Relaxed structures from a DFT study of the reaction Si-CH3 + HCl → Si-Cl + CH4 of one molecule with one Si-CH3 bond in organosilicate glass (SiCOH) with two methyl groups to three Si (modelled as Si27C18O45H54)

They can include metastable forms, forms that only their symmetry keeps from distorting, and reference structures, such as a clean host or a free molecule. Many lattices were held, and may come from another functional. Learned potentials proposed many of the starting structures, and made any amorphous part.

A cell of the film after the reaction, with the volatile product taken out (17 C, 1 Cl, 51 H, 45 O and 27 Si atoms), relaxed in r2SCAN+rVV10:
141
Lattice="12.0142 -0.9735 0.2358 -0.9962 12.2226 0.3549 0.2379 0.334 12.0871" pbc="T T T"
Si 8.551 6.209 0.5
H 1.151 8.844 0.519
H 6.194 2.822 0.591
O 10.126 5.867 0.555
O 0.565 6.127 0.578
H 3.551 1.63 0.741
Si 2.045 5.507 0.775
H 7.878 2.556 1.068
O 4.171 8.733 1.138
H 10.01 9.686 1.602
Si 11.227 5.435 1.669
H 9.26 11.274 1.811
O 7.963 5.998 1.994
H -0.437 8.725 2.243
O 2.36 5.329 2.344
C 9.78 10.469 2.333
O 10.769 4.063 2.416
H 11.404 1.004 2.581
O 5.792 7.309 2.648
Si 4.657 8.459 2.643
C -0.558 7.732 2.688
H 10.722 10.878 2.709
H 9.682 1.33 2.771
Si 7.304 6.975 3.088
H 1.595 9.756 3.143
O 8.149 8.337 3.229
C 10.652 1.392 3.274
H 0.313 7.53 3.32
O 5.231 9.84 3.256
H 3.403 2.729 3.594
H 7.353 3.638 3.615
H 10.586 6.788 3.588
O 3.428 7.955 3.561
H 0.708 11.208 3.636
Si 11.031 3.132 3.732
Si 8.765 9.766 3.698
H 7.642 1.918 3.947
Si 2.092 4.808 3.862
C 1.508 10.52 3.92
H 2.448 11.083 3.932
O 0.57 4.261 3.959
H 5.762 0.273 4.097
O 7.528 10.74 4.142
H 10.62 0.739 4.152
H 4.356 4.081 4.231
H 1.077 1.974 4.282
C 3.384 3.575 4.287
C 7.397 2.882 4.405
O 7.306 6.164 4.477
Si 5.998 10.384 4.589
H 0.621 0.319 4.717
H 6.402 2.795 4.853
O 2.224 6.072 4.885
H 2.271 0.884 5.017
C 1.221 1.185 5.019
O 10.092 3.627 4.96
O 9.689 9.521 5.011
Si 3.09 7.417 5.055
H 3.257 3.198 5.305
C 5.096 11.835 5.26
H 6.703 0.2 5.595
O -0.289 9.046 5.612
Si 1.181 9.739 5.559
Si 8.654 3.333 5.675
O 6.074 9.176 5.689
O 2.256 8.55 5.839
H 4.206 11.495 5.804
O 9.342 7.041 5.914
O 4.443 7.135 5.901
Si 7.961 6.209 5.959
Si 10.168 8.416 6.088
O 8.235 4.709 6.455
Si 5.634 7.949 6.643
Si 0.654 1.677 6.695
H 7.779 11.223 6.728
O 8.774 2.154 6.772
O 1.306 10.822 6.752
O 11.06 0.889 6.895
O 6.894 6.964 6.914
O 1.343 3.062 7.215
H 1.152 6.186 7.446
Si 9.578 0.978 7.556
Cl 4.943 4.068 7.618
O 9.967 9.031 7.564
O 1.029 0.491 7.75
C 7.723 11.586 7.758
H 2.819 5.794 7.877
O 5.177 8.472 8.105
H 6.671 11.635 8.059
C 1.783 5.733 8.217
Si 0.913 11.354 8.245
H 4.053 0.211 8.259
H 8.229 10.842 8.379
Si 1.232 4.01 8.539
H 11.119 6.342 8.477
O -0.009 10.241 9
O 9.69 1.365 9.133
H 1.678 6.331 9.131
Si 10.509 8.642 9.061
O 11.692 3.092 9.244
H 9.528 6.4 9.234
C 2.472 11.68 9.155
C 10.541 6.818 9.277
H 3.084 10.777 9.252
Si 5.474 4.694 9.485
O 5.415 6.296 9.567
Si 5.571 7.902 9.579
O 2.088 3.285 9.73
O 6.944 4.104 9.749
O 7.088 8.311 9.94
Si 10.469 2.439 10.077
O 9.501 9.382 10.101
H 10.984 6.514 10.231
H 2.265 12.073 10.152
O 9.448 3.647 10.441
O 4.459 4.088 10.573
O 4.557 8.571 10.64
H 1.488 9.098 10.842
H 7.153 11.31 10.774
Si 8.136 9.076 10.927
Si 3.042 3.429 11.026
Si 7.988 4.039 10.997
H 4.043 1.195 11.258
H 11.684 0.743 11.375
C 11.052 1.606 11.612
O 8.04 5.56 11.568
C 7.423 10.632 11.59
C 2.039 9.372 11.747
H 2.235 10.447 11.716
C 3.346 1.806 11.838
H 7.365 1.842 11.935
Si 3.607 8.441 11.948
H 2.417 1.242 11.971
O 2.351 4.419 12.115
H 10.2 1.254 12.202
H 11.629 2.3 12.234
O 3.358 6.854 12.212
O 8.528 8.072 12.152
H 6.528 10.432 12.189
H 8.152 11.15 12.22
C 7.422 2.871 12.306

A cell of the film after the reaction, with the volatile product taken out (17 C, 1 Cl, 51 H, 45 O and 27 Si atoms), relaxed in r2SCAN+rVV10:
141
Lattice="12.0142 -0.9735 0.2358 -0.9962 12.2226 0.3549 0.2379 0.334 12.0871" pbc="T T T"
Si 8.53 6.192 0.414
H 1.147 8.856 0.405
H 6.206 2.751 0.496
O 10.106 5.844 0.455
O 0.549 6.11 0.472
H 3.559 1.626 0.654
Si 2.03 5.498 0.687
H 7.894 2.489 0.96
O 4.152 8.732 1.054
H 9.987 9.701 1.519
Si 11.214 5.425 1.566
H 9.24 11.29 1.736
O 7.956 6.003 1.915
H -0.417 8.718 2.12
O 10.763 4.06 2.329
O 2.324 5.324 2.26
C 9.759 10.481 2.253
H 11.384 1.005 2.505
O 5.778 7.307 2.563
C -0.571 7.734 2.574
Si 4.641 8.456 2.558
H 10.702 10.886 2.63
H 9.662 1.331 2.695
Si 7.291 6.979 3.005
O 8.128 8.347 3.145
H 1.588 9.759 3.054
C 10.633 1.394 3.198
H 0.281 7.521 3.229
O 5.212 9.837 3.174
H 3.375 2.722 3.505
H 10.56 6.818 3.454
O 3.41 7.947 3.471
H 0.691 11.205 3.548
H 7.315 3.647 3.555
Si 8.744 9.775 3.617
Si 11.013 3.135 3.652
Si 2.07 4.803 3.781
C 1.497 10.523 3.83
H 2.431 11.094 3.841
H 7.622 1.927 3.874
O 0.549 4.258 3.891
H 5.752 0.287 4.012
H 10.6 0.742 4.077
H 4.337 4.073 4.131
O 7.505 10.747 4.062
H 1.061 1.972 4.194
C 3.365 3.569 4.197
C 7.372 2.886 4.34
O 7.297 6.169 4.394
Si 5.975 10.389 4.506
H 0.602 0.319 4.633
H 6.382 2.788 4.796
O 2.211 6.067 4.804
H 2.255 0.879 4.925
C 1.206 1.184 4.931
O 10.068 3.639 4.87
O 9.669 9.529 4.93
Si 3.075 7.413 4.967
H 3.247 3.193 5.217
C 5.065 11.837 5.173
H 6.658 0.189 5.53
O -0.301 9.054 5.516
Si 1.172 9.741 5.468
Si 8.639 3.342 5.6
O 6.052 9.188 5.613
O 2.243 8.548 5.75
H 4.162 11.493 5.692
O 9.332 7.049 5.83
O 4.432 7.135 5.809
Si 7.951 6.217 5.876
Si 10.158 8.424 6.002
O 8.223 4.719 6.38
Si 0.648 1.678 6.61
Si 5.616 7.952 6.558
O 8.771 2.167 6.699
O 1.3 10.824 6.661
H 7.753 11.244 6.654
O 11.055 0.896 6.816
O 6.883 6.974 6.826
O 1.344 3.061 7.128
H 1.165 6.197 7.382
Si 9.576 0.99 7.481
Cl 4.948 4.059 7.529
O 9.966 9.038 7.48
O 1.025 0.492 7.664
C 7.716 11.601 7.687
H 2.836 5.775 7.768
O 5.154 8.46 8.023
H 6.67 11.65 8.006
C 1.808 5.726 8.133
H 4.05 0.222 8.157
Si 0.913 11.357 8.155
H 8.23 10.851 8.295
H 11.136 6.348 8.38
Si 1.24 4.008 8.453
O -0.006 10.244 8.914
Si 10.513 8.641 8.974
O 9.696 1.381 9.058
H 1.734 6.316 9.055
H 9.536 6.396 9.119
H 3.091 10.787 9.149
C 2.476 11.688 9.056
O 11.701 3.105 9.158
C 10.548 6.816 9.178
Si 5.483 4.682 9.396
O 5.437 6.283 9.478
Si 5.576 7.891 9.489
O 2.09 3.277 9.644
O 6.948 4.079 9.661
O 7.094 8.314 9.827
Si 10.481 2.455 9.998
O 9.508 9.373 10.022
H 10.981 6.506 10.134
H 2.273 12.082 10.054
O 9.46 3.663 10.367
O 4.46 4.086 10.484
O 4.572 8.548 10.566
H 1.49 9.066 10.731
H 7.156 11.302 10.687
Si 8.134 9.067 10.832
Si 3.046 3.423 10.938
Si 7.986 4.017 10.914
H 4.06 1.195 11.171
H 11.702 0.762 11.295
C 11.073 1.628 11.532
O 8.003 5.53 11.506
C 7.422 10.62 11.5
C 2.039 9.359 11.63
H 2.238 10.432 11.57
C 3.358 1.801 11.749
H 7.384 1.797 11.806
H 2.433 1.231 11.88
Si 3.603 8.43 11.861
O 2.353 4.409 12.029
H 10.226 1.28 12.132
H 11.656 2.325 12.145
O 3.349 6.846 12.136
O 8.507 8.05 12.052
H 6.523 10.419 12.093
H 8.149 11.132 12.136
C 7.434 2.818 12.201

A cell of the film after the gas was taken out (18 C, 54 H, 45 O and 27 Si atoms), relaxed in r2SCAN+rVV10:
144
Lattice="12.0142 -0.9735 0.2358 -0.9962 12.2226 0.3549 0.2379 0.334 12.0871" pbc="T T T"
H 6.129 2.785 0.291
O 0.551 6.138 0.312
H 3.589 1.667 0.558
Si 2.037 5.547 0.557
H 7.805 2.503 0.791
O 4.113 8.807 0.939
Si 11.228 5.464 1.422
H 9.981 9.75 1.387
H 9.257 11.347 1.621
O 7.974 6.044 1.811
H -0.436 8.769 1.952
O 2.301 5.406 2.141
C 9.768 10.527 2.129
O 10.788 4.106 2.204
H 11.415 1.058 2.387
O 5.787 7.38 2.386
C -0.541 7.784 2.416
Si 4.643 8.522 2.426
H 10.719 10.917 2.502
H 9.691 1.382 2.559
Si 7.285 7.038 2.869
H 1.571 9.801 2.924
H 0.343 7.599 3.035
O 8.132 8.397 3.023
O 5.224 9.901 3.04
C 10.656 1.445 3.073
H 3.369 2.785 3.349
H 7.362 3.716 3.345
H 10.613 6.845 3.33
O 3.443 8.002 3.372
H 0.696 11.258 3.425
Si 11.028 3.187 3.53
Si 8.754 9.822 3.493
H 7.633 1.991 3.67
Si 2.074 4.868 3.657
C 1.491 10.563 3.704
H 2.434 11.12 3.717
O 0.557 4.317 3.789
H 5.766 0.345 3.875
H 10.616 0.791 3.949
H 4.349 4.137 3.941
O 7.519 10.798 3.943
C 3.379 3.634 4.04
H 1.086 2.044 4.081
C 7.384 2.953 4.13
O 7.24 6.241 4.267
Si 5.985 10.447 4.377
H 0.618 0.388 4.499
H 6.377 2.869 4.552
C 6.081 -0.319 4.686
O 10.067 3.69 4.739
O 2.228 6.121 4.693
H 2.265 0.944 4.826
C 1.216 1.251 4.815
O 9.678 9.567 4.806
Si 3.088 7.469 4.861
H 3.295 3.258 5.063
Si 1.162 9.782 5.343
H 6.69 0.26 5.384
Si 8.62 3.39 5.427
O -0.303 9.077 5.39
O 6.045 9.242 5.481
O 2.246 8.604 5.635
H 4.187 11.568 5.574
Si 7.929 6.267 5.733
O 9.325 7.074 5.669
O 4.433 7.186 5.724
Si 10.153 8.446 5.868
O 8.178 4.755 6.216
Si 0.626 1.732 6.486
O 8.717 2.199 6.517
Si 5.624 8.021 6.45
O 1.273 10.874 6.531
H 7.794 11.272 6.512
O 11.039 0.999 6.661
H 4.998 4.883 6.732
O 6.886 7.031 6.707
O 1.349 3.085 7.048
H 5.742 3.346 7.194
Si 9.555 1.056 7.321
H 1.229 6.215 7.284
O 9.945 9.039 7.351
O 0.944 0.513 7.523
H 4.015 3.614 7.475
C 4.998 4.094 7.49
C 7.74 11.642 7.54
H 2.88 5.766 7.713
O 5.179 8.545 7.912
H 6.69 11.665 7.852
H 3.977 0.318 8.022
Si 0.867 11.401 8.022
C 1.842 5.735 8.054
H 8.27 10.915 8.163
H 11.137 6.363 8.257
Si 1.232 4.031 8.377
Si 10.498 8.652 8.846
O -0.026 10.266 8.778
O 9.657 1.466 8.891
C 2.418 11.777 8.927
H 1.763 6.335 8.969
H 9.537 6.401 8.999
H 3.055 10.893 9.031
O 11.691 3.151 9.06
C 10.546 6.827 9.055
Si 5.446 4.709 9.175
O 5.364 6.326 9.317
Si 5.562 7.919 9.371
O 6.947 4.179 9.495
O 2.072 3.288 9.566
O 7.09 8.304 9.726
Si 10.443 2.507 9.868
O 9.495 9.386 9.893
H 2.202 12.176 9.92
H 10.982 6.522 10.011
O 9.438 3.72 10.249
O 4.471 4.1 10.328
O 4.578 8.607 10.451
H 7.138 11.313 10.537
H 1.497 9.103 10.567
Si 8.125 9.082 10.713
Si 3.075 3.454 10.831
Si 7.947 4.079 10.764
H 11.626 0.762 11.134
H 4.071 1.215 11.084
C 11.008 1.631 11.386
O 7.983 5.572 11.405
H 2.21 10.476 11.427
C 7.411 10.644 11.36
C 2.024 9.4 11.479
H 7.319 1.843 11.598
C 3.379 1.837 11.658
Si 3.594 8.488 11.734
H 2.448 1.278 11.802
O 2.395 4.448 11.927
O 8.512 8.09 11.948
H 10.148 1.282 11.967
H 11.595 2.304 12.022
C 7.366 2.855 12.017
O 3.353 6.904 12.015
H 6.516 10.452 11.961
H 8.141 11.169 11.983
H 1.354 9.22 12.325
O 10.342 6.207 12.412
Si 8.768 6.56 12.387

A cell of the film with the gas or its products, at a minimum along the reaction's path (18 C, 1 Cl, 55 H, 45 O and 27 Si atoms), relaxed in r2SCAN+rVV10:
146
Lattice="12.0142 -0.9735 0.2358 -0.9962 12.2226 0.3549 0.2379 0.334 12.0871" pbc="T T T"
H 6.03 3.034 0.353
O 0.531 6.114 0.366
H 3.75 1.753 0.507
Si 2.028 5.532 0.536
H 1.294 8.772 0.7
H 7.691 2.616 0.802
O 4.314 8.621 0.846
H 9.981 9.631 1.175
Si 11.204 5.482 1.45
H 9.494 11.281 1.595
O 7.968 5.952 1.755
H -0.475 8.79 2.006
C 9.923 10.358 1.992
O 2.389 5.443 2.106
O 10.71 4.146 2.242
H 10.942 10.586 2.319
H 11.474 1.063 2.415
Si 4.752 8.433 2.377
H 9.747 1.408 2.516
O 5.814 7.223 2.496
C -0.551 7.795 2.454
Si 7.35 6.926 2.872
O 5.439 9.804 2.878
H 0.353 7.612 3.047
O 8.213 8.284 2.974
C 10.691 1.462 3.068
H 1.625 9.866 3.102
H 3.312 2.766 3.334
O 3.488 8.098 3.333
H 7.417 3.726 3.411
H 10.621 6.826 3.391
Si 8.911 9.695 3.38
H 6.112 0.34 3.476
Si 11.038 3.209 3.541
Si 2.117 4.905 3.618
H 0.638 11.249 3.607
H 7.732 2.008 3.71
O 0.58 4.403 3.732
O 7.718 10.716 3.821
H 10.606 0.812 3.944
C 1.497 10.63 3.874
H 2.388 11.266 3.853
C 3.349 3.613 4.026
H 4.35 4.057 3.963
H 0.997 2.055 4.163
C 7.444 2.952 4.184
Si 6.167 10.402 4.209
C 6.262 -0.317 4.338
O 7.392 6.137 4.269
H 0.509 0.382 4.468
H 6.434 2.825 4.585
O 2.315 6.162 4.645
O 9.853 9.458 4.685
H 2.168 0.912 4.828
C 1.119 1.211 4.842
O 10.121 3.649 4.809
Si 3.175 7.51 4.818
H 3.212 3.234 5.041
H 6.742 0.253 5.134
H 4.278 11.607 5.051
O 6.152 9.276 5.399
Si 8.665 3.376 5.498
Si 1.261 9.802 5.506
O 4.55 7.223 5.633
O -0.208 9.117 5.61
Si 8.034 6.244 5.749
O 9.449 7.021 5.662
O 2.352 8.61 5.662
Si 10.216 8.427 5.871
O 8.252 4.75 6.295
H 3.873 0.042 6.393
Si 5.725 8.065 6.381
Si 0.539 1.623 6.532
H 7.648 11.251 6.521
Cl 4.414 1.206 6.564
O 8.721 2.196 6.598
O 10.948 0.85 6.714
H 4.878 5.135 6.73
O 6.988 7.08 6.662
O 1.472 10.84 6.757
H 5.739 3.626 7.048
O 1.243 2.98 7.096
H 1.077 6.09 7.247
O 9.812 9.067 7.297
Si 9.47 0.977 7.373
H 4.001 3.744 7.372
C 4.948 4.287 7.416
O 0.86 0.388 7.55
C 7.552 11.626 7.544
H 2.738 5.722 7.714
O 5.234 8.592 7.829
H 6.488 11.729 7.782
C 1.697 5.66 8.041
H 10.817 6.297 8.172
H 7.985 10.862 8.196
Si 0.776 11.301 8.188
Si 1.132 3.947 8.406
O -0.166 10.097 8.736
Si 10.312 8.61 8.795
H 3.563 0.389 8.864
H 1.58 6.287 8.933
H 9.212 6.414 8.9
O 9.592 1.335 8.957
C 10.242 6.783 8.969
O 11.595 3.058 9.103
Si 5.371 4.796 9.136
O 5.309 6.409 9.316
Si 5.466 8.004 9.335
C 2.061 11.671 9.437
O 6.856 4.233 9.471
H 2.807 10.875 9.516
O 1.993 3.229 9.596
O 6.942 8.407 9.835
Si 10.341 2.424 9.908
H 10.657 6.441 9.922
O 9.375 9.403 9.858
O 9.317 3.636 10.218
O 4.371 4.165 10.252
O 4.355 8.676 10.309
H 1.561 11.777 10.402
Si 7.863 4.113 10.732
H 7.126 11.387 10.671
Si 3.036 3.452 10.818
Si 8.055 9.131 10.77
H 1.32 9.257 11.035
H 4.066 1.214 11.057
H 11.546 0.767 11.262
O 8.02 5.626 11.306
C 10.897 1.625 11.47
C 7.425 10.703 11.473
C 3.443 1.871 11.669
H 7.064 1.976 11.681
Si 3.579 8.457 11.72
H 2.531 1.327 11.938
O 2.345 4.418 11.934
O 3.307 6.864 11.897
C 2.022 9.417 11.859
H 2.236 10.485 11.943
O 8.495 8.111 11.967
H 10.039 1.274 12.055
H 11.456 2.34 12.084
C 7.221 2.995 12.052
H 6.561 10.525 12.12
H 8.199 11.205 12.06
O 10.358 6.25 12.406
Si 8.775 6.568 12.351

A cell of the film with the gas or its products, at a minimum along the reaction's path (18 C, 1 Cl, 55 H, 45 O and 27 Si atoms), relaxed in r2SCAN+rVV10:
146
Lattice="12.0142 -0.9735 0.2358 -0.9962 12.2226 0.3549 0.2379 0.334 12.0871" pbc="T T T"
O 2.261 4.037 0.207
O 10.007 5.663 0.432
O 0.489 6.015 0.401
Si 8.466 6.149 0.43
H 5.899 2.927 0.466
H 1.104 8.855 0.576
Si 2.002 5.537 0.742
H 7.556 2.502 0.922
O 4.139 8.738 1.1
H 4.308 1.837 1.5
Si 11.164 5.33 1.523
H 9.992 9.688 1.512
H 4.461 0.058 1.552
H 9.225 11.264 1.756
H 2.895 0.836 1.914
O 7.923 5.989 1.948
C 3.978 0.929 2.004
H -0.613 8.674 1.988
O 2.214 5.571 2.335
C 9.765 10.458 2.257
O 10.786 3.982 2.351
H 11.497 0.986 2.607
O 5.75 7.304 2.61
Si 4.648 8.488 2.603
H 10.708 10.873 2.622
C 11.374 6.722 2.713
H 9.762 1.247 2.812
Si 7.266 6.968 3.04
H 4.241 0.984 3.06
H 0.276 7.577 3.067
H 1.338 9.784 3.094
O 8.118 8.327 3.166
O 5.286 9.859 3.18
C 10.735 1.353 3.302
H 10.539 6.723 3.423
H 3.507 3.023 3.469
H 7.347 3.618 3.545
O 3.425 8.058 3.561
Si 8.781 9.735 3.636
Si 11.06 3.117 3.707
H 0.488 11.23 3.682
H 7.663 1.898 3.845
Si 2.051 4.966 3.836
C 1.305 10.533 3.889
H 2.243 11.095 3.859
O 0.573 4.325 3.973
H 5.922 0.31 4.09
H 4.383 4.436 4.086
O 7.572 10.722 4.13
H 10.747 0.712 4.188
C 3.46 3.849 4.181
C 7.399 2.847 4.321
O 7.264 6.158 4.431
Si 6.034 10.366 4.543
H 6.4 2.737 4.757
O 10.079 3.643 4.893
O 2.127 6.226 4.872
O 9.736 9.442 4.916
Cl 1.419 1.391 4.995
Si 3.056 7.525 5.047
H 3.421 3.435 5.191
C 5.134 11.806 5.233
Si 1.08 9.752 5.535
Si 8.648 3.309 5.596
O -0.319 8.921 5.622
O 6.088 9.136 5.621
H 6.693 0.089 5.666
H 4.175 11.477 5.652
O 2.278 8.692 5.839
Si 7.908 6.177 5.918
O 9.286 7.008 5.902
O 4.387 7.163 5.901
Si 10.145 8.364 6.046
O 8.174 4.663 6.388
Si 5.613 7.953 6.615
O 8.817 2.118 6.676
O 1.095 10.865 6.702
H 7.829 11.194 6.693
Si 0.696 1.802 6.854
H 5.5 4.54 6.866
O 6.83 6.91 6.882
O 11.108 0.85 6.996
H 0.761 6.402 7.001
O 1.276 3.233 7.333
H 3.792 4.539 7.314
Si 9.568 0.965 7.537
O 9.925 9.045 7.492
H 4.772 3.088 7.568
C 4.782 4.184 7.609
H 2.404 6.188 7.624
C 7.737 11.567 7.717
O 1.221 0.634 7.842
C 1.343 6.09 7.872
H 6.676 11.618 7.984
O 5.183 8.528 8.065
Si 0.894 11.359 8.233
Si 0.932 4.399 8.44
H 10.94 6.378 8.449
H 8.219 10.835 8.369
H 3.185 12.098 8.434
H 1.137 6.78 8.698
O 11.37 3.31 9.03
Si 10.41 8.706 9.02
O -0.136 10.361 9.007
H 3.027 10.417 8.96
C 2.557 11.405 9.008
O 9.58 1.391 9.107
Si 5.264 4.716 9.301
H 9.405 6.501 9.299
C 10.433 6.887 9.274
O 5.174 6.327 9.506
O 6.772 4.197 9.599
Si 5.46 7.908 9.551
O 1.766 4.09 9.789
Si 10.296 2.562 9.991
O 6.985 8.23 9.974
O 9.349 9.438 10.012
H 2.558 11.736 10.046
H 2.372 1.334 10.167
H 10.92 6.585 10.206
O 9.209 3.675 10.406
O 4.319 4.014 10.425
O 4.449 8.643 10.579
H 6.974 11.224 10.806
Si 2.829 3.595 10.897
Si 7.732 4.082 10.899
Si 8.049 9.038 10.906
H 1.389 9.197 10.895
C 2.683 1.775 11.12
H 11.696 0.965 11.238
H 3.629 1.32 11.422
C 11.049 1.812 11.493
O 7.822 5.578 11.534
C 7.308 10.561 11.612
H 6.95 1.901 11.757
C 1.965 9.431 11.796
H 2.148 10.509 11.816
H 1.927 1.521 11.868
Si 3.537 8.488 11.913
H 11.634 2.545 12.059
O 3.273 6.897 12.131
O 8.569 8.032 12.083
H 10.255 1.44 12.152
C 7.097 2.906 12.165
H 6.447 10.335 12.248
H 8.045 11.11 12.204

A cell of the film after the reaction, with the volatile product taken out (17 C, 1 Cl, 51 H, 45 O and 27 Si atoms), relaxed in r2SCAN+rVV10:
141
Lattice="12.0142 -0.9735 0.2358 -0.9962 12.2226 0.3549 0.2379 0.334 12.0871" pbc="T T T"
H 5.995 2.808 0.421
Si 8.449 6.2 0.42
H 1.076 8.891 0.44
O 10.018 5.826 0.464
O 0.466 6.144 0.471
H 3.441 1.655 0.661
Si 1.952 5.546 0.691
H 7.665 2.503 0.925
O 4.079 8.757 1.063
H 9.926 9.733 1.507
Si 11.142 5.466 1.58
H 9.193 11.326 1.742
O 7.881 6.019 1.926
H -0.53 8.794 2.054
C 9.707 10.508 2.249
O 2.246 5.404 2.267
O 10.723 4.125 2.399
H 11.345 1.054 2.503
O 5.716 7.342 2.565
Si 4.578 8.489 2.565
H 10.653 10.902 2.63
H 9.625 1.419 2.651
C 11.376 6.846 2.774
Si 7.227 7.01 3.008
O 8.074 8.372 3.137
H 1.558 9.824 3.081
C 10.582 1.441 3.183
H 0.248 7.645 3.16
O 5.154 9.875 3.166
H 3.368 2.788 3.416
H 7.374 3.674 3.501
H 10.518 6.896 3.453
O 3.362 7.983 3.499
Si 8.692 9.8 3.611
H 0.578 11.211 3.591
Si 10.993 3.16 3.688
Si 2.039 4.834 3.778
H 7.628 1.951 3.851
O 0.528 4.275 3.916
C 1.421 10.572 3.866
H 2.32 11.195 3.897
H 5.693 0.31 4.008
H 10.517 0.764 4.04
H 4.335 4.16 3.988
C 3.383 3.63 4.115
O 7.453 10.775 4.053
C 7.38 2.92 4.296
O 7.229 6.209 4.403
Si 5.924 10.419 4.497
H 6.367 2.848 4.704
Cl 1.19 1.261 4.817
O 2.184 6.079 4.829
O 10.067 3.634 4.941
O 9.608 9.549 4.928
Si 3.025 7.439 4.989
H 3.344 3.234 5.132
C 5.025 11.871 5.17
H 6.634 0.232 5.506
O -0.364 9.079 5.542
Si 1.109 9.765 5.493
Si 8.602 3.365 5.602
O 6.001 9.208 5.595
H 4.134 11.533 5.712
O 9.276 7.076 5.842
O 4.374 7.164 5.848
O 2.176 8.566 5.766
Si 7.892 6.252 5.88
Si 10.095 8.458 6.01
O 8.157 4.743 6.368
Si 5.567 7.996 6.571
H 7.686 11.249 6.646
Si 0.533 1.73 6.686
O 8.675 2.189 6.714
O 1.247 10.824 6.707
O 10.954 0.906 6.846
O 6.824 7 6.839
H 5.651 4.415 6.903
O 1.228 3.11 7.165
H 3.92 4.449 7.254
H 1.042 6.195 7.326
Si 9.458 1.001 7.497
O 9.889 9.079 7.484
H 4.874 3.008 7.635
C 4.888 4.104 7.622
O 0.957 0.52 7.66
C 7.615 11.607 7.677
H 2.668 5.935 7.963
O 5.119 8.543 8.025
H 6.56 11.646 7.966
H 3.964 0.245 8.19
C 1.606 5.797 8.176
Si 0.838 11.373 8.18
H 8.119 10.864 8.302
H 11.021 6.385 8.393
Si 1.099 4.06 8.499
O -0.109 10.291 8.944
Si 10.412 8.683 8.986
O 9.574 1.373 9.076
H 1.357 6.403 9.056
H 9.425 6.446 9.142
C 2.381 11.729 9.103
O 11.557 3.106 9.181
C 10.441 6.858 9.194
H 2.996 10.833 9.23
Si 5.337 4.714 9.3
O 5.271 6.331 9.434
Si 5.479 7.922 9.492
O 6.832 4.166 9.613
O 1.97 3.335 9.67
O 7.004 8.298 9.866
Si 10.331 2.464 10.023
O 9.396 9.417 10.022
H 10.876 6.547 10.149
H 2.161 12.149 10.086
O 9.308 3.669 10.365
O 4.36 4.121 10.458
O 4.48 8.61 10.561
H 7.02 11.293 10.719
H 1.403 9.135 10.763
Si 2.963 3.471 10.947
Si 7.828 4.061 10.885
Si 8.041 9.075 10.853
H 3.974 1.236 11.179
H 11.553 0.785 11.339
O 7.899 5.559 11.514
C 7.307 10.615 11.53
C 10.924 1.653 11.564
H 2.158 10.486 11.624
C 3.26 1.839 11.748
H 7.164 1.844 11.74
C 1.959 9.412 11.663
H 2.332 1.269 11.857
Si 3.523 8.475 11.863
C 7.227 2.859 12.149
O 2.28 4.446 12.056
O 3.263 6.89 12.121
O 8.457 8.067 12.065
H 6.417 10.397 12.13
H 10.076 1.312 12.167
H 11.505 2.357 12.169
H 8.029 11.142 12.16
